Relaxed structures: amorphous Si44Y28Al20Ti8 oxynitride with 17% N

A learned potential made each cell by melting and quenching, and set its density. DFT then relaxed only the atoms.

A cell of the glass (Al6N8O41Si13Ti3Y8), relaxed in r2SCAN:
79
Lattice="10.062 0 0 0 10.062 0 0 0 10.062" pbc="T T T"
Y 4.492 1.093 0.239
O 1.211 4.796 0.247
Si 6.582 3.737 0.319
O 8.986 6.95 0.447
O 5.644 9.082 0.406
Si 2.765 4.126 0.482
N 8.256 4.134 0.646
Y 3.81 7.885 0.843
O 2.804 9.822 0.77
Al 1.386 0.929 0.873
O 1.522 7.466 0.883
N 2.677 2.534 1.076
O 0.03 2.596 1.136
O 3.561 5.244 1.431
O 6.02 6.754 1.609
O 5.85 3.833 1.794
O 0.202 0.077 1.985
Si 8.819 3.22 1.975
O 7.759 9.071 2.182
Al 5.157 5.339 2.256
O 4.898 1.192 2.357
O 7.865 1.972 2.398
Y 9.87 7.817 2.439
Al 8.677 0.453 2.641
Si 6.681 7.9 2.611
N 5.095 8.493 3.178
Y 3.191 2.728 3.336
O 0.491 6.069 3.293
O 9.047 3.891 3.448
Si 4.89 0.121 3.522
O 7.601 7.125 3.692
N 4.8 5.695 4.044
O 1.491 3.706 4.121
O 3.35 0.433 4.191
Si 0.263 4.756 4.161
O 8.731 0.679 4.432
Si 4.574 7.348 4.418
O 2.981 7.658 4.615
O 0.652 9.142 4.608
O 5.906 0.568 4.679
Y 7.192 2.429 4.751
O 4.866 3.14 4.86
Al 2.326 9.263 4.986
Si 5.282 4.652 5.34
O 6.9 4.583 5.421
Si 9.468 9.737 5.5
O 9.728 5.215 5.65
O 5.316 7.623 5.831
Y 7.506 6.773 5.897
O 8.595 8.538 6.022
Y 4.528 0.937 6.439
O 2.277 5.095 6.63
O 2.881 9.364 6.617
O 10.001 0.575 6.757
O 6.684 1.935 6.866
O 3.138 2.432 6.944
O 4.846 5.182 6.88
Y 3.138 7.249 7.007
Al 0.511 5.268 7.188
Si 2.576 3.761 7.567
O 0.971 3.624 7.992
O 1.089 6.849 8.023
O 5.232 9.991 8.182
Si 9.531 0.788 8.296
O 7.222 7.317 8.287
Si 7.214 1.705 8.377
O 8.823 2.38 8.391
O 9.233 5.253 8.542
Si 4.798 5.297 8.571
N 7.979 0.146 8.658
O 4.217 6.836 8.874
Ti 6.544 8.958 8.883
N 3.498 4.223 8.97
O 0.689 0.831 9.301
N 6.239 5.047 9.358
Al 7.808 6.033 9.422
N 6.299 2.274 9.632
Ti 9.826 3.589 9.561
Ti 0.585 6.555 9.777

A cell of the glass (Al6N9O41Si14Ti2Y9), relaxed in r2SCAN:
81
Lattice="10.1841 0 0 0 10.1841 0 0 0 10.1841" pbc="T T T"
Y 8.71 3.579 0.138
O 0.924 7.594 0.188
O 4.932 3.672 0.547
N 2.959 5.555 0.532
O 6.621 8.288 0.505
Si 1.313 6.056 0.669
Si 5.826 2.292 0.79
Y 1.624 9.819 0.815
Y 4.749 7.183 1.234
O 3.648 9.155 1.386
Y 7.853 10.136 1.503
N 7.254 2.481 1.625
O 4.712 1.448 1.694
O 2.094 1.567 1.748
O 9.911 0.44 1.886
Y 3.188 3.465 1.909
O 8.487 5.011 1.938
Si 4.396 0.007 2.418
O 0.32 3.439 2.359
N 0.895 6.074 2.388
Al 0.596 1.732 2.64
O 5.818 9.464 2.67
Si 9.876 4.913 2.751
O 6.041 6.594 2.971
Y 6.619 4.41 3.182
O 8.178 8.634 3.233
O 1.473 8.738 3.24
O 3.331 6.77 3.376
Si 1.767 7.136 3.448
O 4.439 4.075 3.58
Al 6.459 8.143 3.664
O 3.656 0.197 3.815
O 1.172 1.378 4.32
O 9.571 4.956 4.321
Al 2.079 10.013 4.359
O 8.571 0.629 4.773
Si 8.342 9.207 4.753
O 1.442 6.834 5.083
Y 3.662 5.335 5.23
O 7.258 4.402 5.342
N 6.776 8.908 5.331
O 9.534 8.389 5.472
Si 8.865 4.302 5.623
Al 1.136 2.475 5.745
O 1.852 4.079 5.824
N 9.461 2.774 6.017
O 1.822 9.245 5.982
Si 0.767 7.972 6.067
Si 8.497 1.385 6.243
O 5.207 6.386 6.383
Si 6.125 9.689 6.727
O 4.499 10.01 6.662
N 6.892 1.193 6.947
O 2.251 1.661 6.883
O 9.171 5.292 6.87
O 9.47 0.443 7.153
Y 7.057 5.712 7.458
O 0.617 7.381 7.558
Ti 2.956 9.852 7.642
Y 1.077 5.052 7.728
N 4.675 3.095 7.847
O 3.17 5.795 7.773
Al 4.645 7.243 7.866
N 6.225 8.488 7.968
Si 3.183 2.317 8.098
Si 6.212 2.366 8.11
O 3.381 8.349 8.441
O 7.259 3.627 8.456
Si 9.661 0.429 8.759
O 2.355 3.5 8.866
O 8.341 7.021 8.916
O 0.893 9.744 8.871
O 3.262 0.929 8.993
Al 9.96 7.993 9.051
Ti 3.924 4.793 9.175
O 5.314 6.129 9.181
Si 7.333 8.341 9.236
O 9.652 1.863 9.45
N 8.668 9.428 9.497
O 6.112 1.517 9.551
O 0.324 5.101 9.949

A cell of the glass (Al6N8O41Si13Ti3Y8), relaxed in r2SCAN:
79
Lattice="10.062 0 0 0 10.062 0 0 0 10.062" pbc="T T T"
O 0.658 3.125 0.037
Al 0.046 4.848 0.009
Si 7.746 6.596 0.108
O 3.972 7.322 0.102
O 5.479 3.882 0.389
O 9.148 7.378 0.503
O 3.467 2.048 0.659
O 1.469 5.706 0.747
Si 8.186 0.726 0.827
Y 5.44 8.539 0.991
O 1.443 8.721 1.2
O 7.865 2.301 1.334
O 6.856 6.651 1.534
O 9.394 4.649 1.775
Y 5.356 2.504 1.938
Y 1.807 2.913 2.135
O 7.869 9.826 2.124
O 3.921 9.354 2.227
Si 8.61 3.365 2.428
Si 2.322 9.388 2.386
Y 0.427 6.699 2.497
O 1.97 0.811 2.994
O 9.735 2.49 3.216
O 3.741 2.647 3.317
N 7.247 4.024 3.338
Ti 7.022 6.01 3.337
O 1.605 4.893 3.445
O 1.778 8.314 3.597
Al 7.412 9.963 3.812
O 6.802 1.557 3.905
N 8.538 6.918 4.005
O 5.428 6.152 4.164
O 5.977 9.056 4.245
Al 3.001 1.512 4.549
Si 6.992 2.97 4.698
Si 1.672 4.459 4.995
O 8.736 9.638 4.951
O 1.848 2.824 5.12
Si 1.938 8.631 5.238
Y 9.966 1.516 5.426
Al 4.241 6.439 5.42
O 1.741 0.175 5.454
Si 4.955 9.365 5.471
O 8.317 2.978 5.614
Ti 8.904 7.809 5.633
N 3.6 8.23 5.586
N 4.39 0.894 5.697
O 5.746 3.204 5.735
O 2.763 5.457 5.805
O 0.39 4.869 5.9
N 0.709 7.659 5.974
Si 5.295 1.939 6.732
O 7.845 6.332 6.739
O 5.101 6.514 6.94
O 5.824 8.98 6.858
Al 1.261 6.129 7.024
O 6.721 1.249 7.255
Y 8.761 4.25 7.375
O 8.705 9.046 7.646
O 9.881 2.245 7.69
Si 6.506 6.272 7.701
O 6.271 4.658 8.086
Y 4.065 8.174 8.1
Ti 7.111 9.686 8.071
N 4.483 2.479 8.178
O 0.423 5.271 8.347
O 2.063 7.21 8.333
O 1.938 1.1 8.81
Si 4.946 4.007 8.941
O 3.62 4.923 8.876
N 6.691 7.376 9.019
Si 0.452 1.81 9.133
Si 3.543 1.409 9.229
O 4.269 10.003 9.231
Y 0.34 8.68 9.356
O 8.328 5.171 9.6
Al 2.756 6.158 9.715
O 6.921 0.171 9.94
N 9.606 0.648 9.994

A cell of the glass (Al6N9O41Si14Ti2Y9), relaxed in r2SCAN:
81
Lattice="10.1841 0 0 0 10.1841 0 0 0 10.1841" pbc="T T T"
Y 6.636 4.49 0.484
O 2.929 2.056 0.63
O 1.054 6.596 0.884
O 8.929 3.494 1.118
O 8.229 8.887 1.14
O 0.142 1.153 1.239
Al 7.071 0.151 1.265
Al 8.04 7.153 1.419
O 5.879 3.006 1.888
O 6.535 6.353 1.905
Si 9.233 2.147 1.992
O 3.462 9.778 1.977
Y 2.038 1.28 2.45
O 7.997 1.232 2.547
N 9.279 6.186 2.461
Si 0.73 6.638 2.509
O 6.051 9.882 2.649
Si 4.58 9.345 3.078
O 1.752 5.532 3.166
O 0.96 8.083 3.157
O 4.426 5.035 3.279
O 10.152 2.528 3.357
O 4.662 7.787 3.475
Ti 5.67 3.488 3.555
Al 5.745 6.369 3.588
N 2.816 2.924 3.779
Si 2.924 4.626 3.806
Si 8.435 5.641 3.817
N 7.07 4.616 3.973
O 7.527 7.033 4.274
O 0.705 0.356 4.454
O 4.292 10.058 4.51
Y 6.981 0.578 4.61
Al 0.777 8.798 4.745
Si 10.142 1.788 4.86
O 5.821 2.323 5.032
O 9.437 5.241 5.027
O 8.654 1.754 5.426
Si 2.561 2.896 5.484
O 5.096 6.347 5.46
N 2.892 4.666 5.591
O 9.498 8.171 5.582
Si 7.903 7.708 5.775
O 1.979 8.008 5.785
O 6.814 8.904 5.785
Y 4.209 8.402 5.896
N 0.971 2.553 6.027
O 3.508 1.897 6.319
Y 7.794 4.36 6.442
Si 4.306 5.271 6.369
Y 0.606 6.286 6.494
O 5.383 4.14 6.856
N 7.91 6.529 6.986
Ti 5.135 2.252 7.06
N 6.586 1.126 7.646
O 9.828 4.326 7.565
O 3.747 6.107 7.643
Si 0.529 2.909 7.676
O 4.754 9.326 7.904
O 9.641 1.755 8.26
Si 6.199 9.86 8.498
O 0.888 6.669 8.633
Al 7.334 7.007 8.629
O 7.444 8.792 8.604
Al 7.885 2.016 8.668
O 4.302 2.308 8.729
O 7.496 3.707 8.726
N 1.655 3.417 8.822
Si 4.195 6.122 9.237
O 5.824 6.236 9.235
Si 3.134 3.1 9.569
Y 10.037 4.874 9.815
Si 1.735 7.443 9.801
O 1.375 9.047 9.817
O 3.931 4.592 9.906
N 3.393 7.426 9.888
Y 3.603 9.815 9.931
Y 9.57 9.964 9.86
O 8.296 6.331 9.994
O 5.764 10.029 10.121
O 7.9 1.127 10.159

A cell of the glass (Al6N8O41Si13Ti3Y8), relaxed in r2SCAN:
79
Lattice="10.062 0 0 0 10.062 0 0 0 10.062" pbc="T T T"
O 6.915 5.768 0.34
Si 2.77 4.486 0.525
Y 5.557 1.643 0.644
O 1.618 3.363 0.586
O 4.83 9.616 0.648
Si 8.457 0.231 0.735
O 2.607 8.402 0.745
Y 8.984 6.577 0.82
O 7.154 3.032 1.129
O 9.295 8.922 1.102
N 9.466 1.676 1.201
O 2.107 5.841 1.184
N 4.211 4.072 1.343
O 9.204 4.461 1.312
O 7.166 0.301 1.692
Ti 5.624 5.532 1.682
Si 8.585 3.084 1.893
Si 2.773 7.168 1.857
Y 1.063 9.895 2.06
N 4.376 6.855 2.382
Y 5.827 8.794 2.476
O 7.199 6.794 2.585
N 4.834 1.789 2.809
Si 4.433 3.395 2.923
O 1.669 7.778 2.925
O 2.34 0.88 3.282
O 5.662 4.509 3.291
O 8.459 3.116 3.503
Si 3.848 0.866 3.802
O 4.445 9.404 3.999
O 3.367 3.705 4.137
O 9.36 6.836 4.146
Si 7.787 7.05 4.082
O 9.886 9.961 4.201
O 7.299 8.589 4.305
Y 4.343 5.706 4.763
Ti 1.057 7.403 4.759
O 7.241 1.217 4.894
Al 8.266 9.902 4.893
Si 7.93 2.654 4.961
O 2.206 6.126 5.014
O 6.886 6.24 5.208
O 3.826 1.32 5.408
O 1.865 8.855 5.594
O 6.936 3.718 5.69
Al 0.6 0.012 5.828
O 9.196 2.593 5.95
Ti 2.857 2.833 6.049
Y 4.233 9.264 6.318
Si 7.079 5.146 6.434
O 3.853 4.37 6.51
O 8.937 9.624 6.545
O 1.295 3.925 6.617
O 4.147 7.073 6.61
O 0.396 7.038 6.674
N 1.319 1.387 6.791
Si 0.252 2.721 7.114
O 8.561 5.296 7.129
Y 2.223 5.858 7.37
O 6.238 8.6 7.391
N 6.015 5.296 7.703
O 3.437 2.409 7.848
Si 9.442 6.532 7.804
Al 5.435 7.041 7.903
Al 7.855 9.151 7.914
Al 4.605 3.889 8.103
Al 2.401 0.994 8.286
N 3.374 9.568 8.331
O 8.471 7.601 8.529
N 9.714 2.877 8.674
O 5.806 2.879 8.899
O 0.25 5.952 9.024
O 3.283 4.788 9.056
Y 7.621 3.992 9.185
O 7.926 0.222 9.261
O 4.563 7.344 9.389
Si 3.849 8.775 9.708
O 1.449 0.995 9.787
Si 0.503 2.326 10.023

A cell of the glass (Al6N9O41Si14Ti2Y9), relaxed in r2SCAN:
81
Lattice="10.1841 0 0 0 10.1841 0 0 0 10.1841" pbc="T T T"
O 0.97 3.327 0.002
N 3.569 2.666 0.149
Y 5.252 6.254 0.2
N 2.828 5.461 0.347
O 8.04 9.779 0.386
Ti 8.793 5.324 0.486
Si 1.672 6.763 0.604
Y 5.819 9.842 0.955
O 2.742 0.35 1.339
N 7.361 6.123 1.316
Si 3.418 1.89 1.671
Al 0.571 3.102 1.749
O 9.926 4.683 2.015
O 4.622 7.035 2.246
N 1.516 6.981 2.293
N 4.921 1.563 2.409
O 9.688 1.831 2.361
O 2.237 2.884 2.405
O 7.037 8.71 2.362
Y 9.085 9.628 2.482
Si 7.356 7.139 2.721
O 4.996 4.264 2.814
O 7.386 2.919 2.96
Y 3.154 5.323 3.019
Al 0.083 6.155 3.065
O 8.952 7.285 3.055
Si 5.732 2.881 3.169
Si 8.669 2.185 3.63
Y 2.298 8.912 3.558
O 4.664 9.174 3.731
Si 4.862 7.549 3.828
O 0.282 9.317 4.113
O 8.245 0.722 4.222
N 6.456 6.984 4.216
O 0.424 5.459 4.613
N 3.424 7.043 4.63
O 9.586 3.015 4.698
O 5.694 2.589 4.809
Y 4.993 0.488 5.322
O 2.811 0.246 5.515
Si 0.341 4.102 5.469
O 1.954 3.724 5.644
Si 7.112 6.511 5.777
O 7.042 4.914 5.874
O 8.611 7.2 6
Y 9.068 9.5 5.989
Al 5.85 3.647 6.266
O 4.349 4.563 6.422
Al 2.967 7.447 6.383
O 1.512 8.525 6.718
O 0.484 0.773 6.841
Si 2.826 4.506 6.815
N 6.54 9.848 6.926
Si 1.93 10.149 6.862
O 10.046 4.244 7.021
O 6.253 7.09 7.037
O 4.993 2.05 7.146
O 2.211 5.994 7.134
O 4.174 8.505 7.077
O 7.179 3.035 7.595
Y 9.98 6.614 7.716
Si 5.706 8.503 7.652
Al 6.678 1.226 7.952
O 2.586 3.623 8.219
Y 10.157 2.417 8.344
O 9.249 8.681 8.271
N 2.654 0.467 8.391
O 8.455 0.993 8.429
Ti 4.013 1.75 8.696
O 8.229 5.585 8.701
Si 7.325 4.187 8.781
O 5.842 4.564 9.225
O 5.607 8.281 9.331
Si 9.026 9.893 9.308
O 5.604 1.004 9.393
O 8.349 3.551 9.935
Si 2.529 3.922 9.898
O 0.274 0.23 9.956
O 0.197 6.362 10.049
Al 1.984 9.888 9.971
O 2.145 8.156 10.082
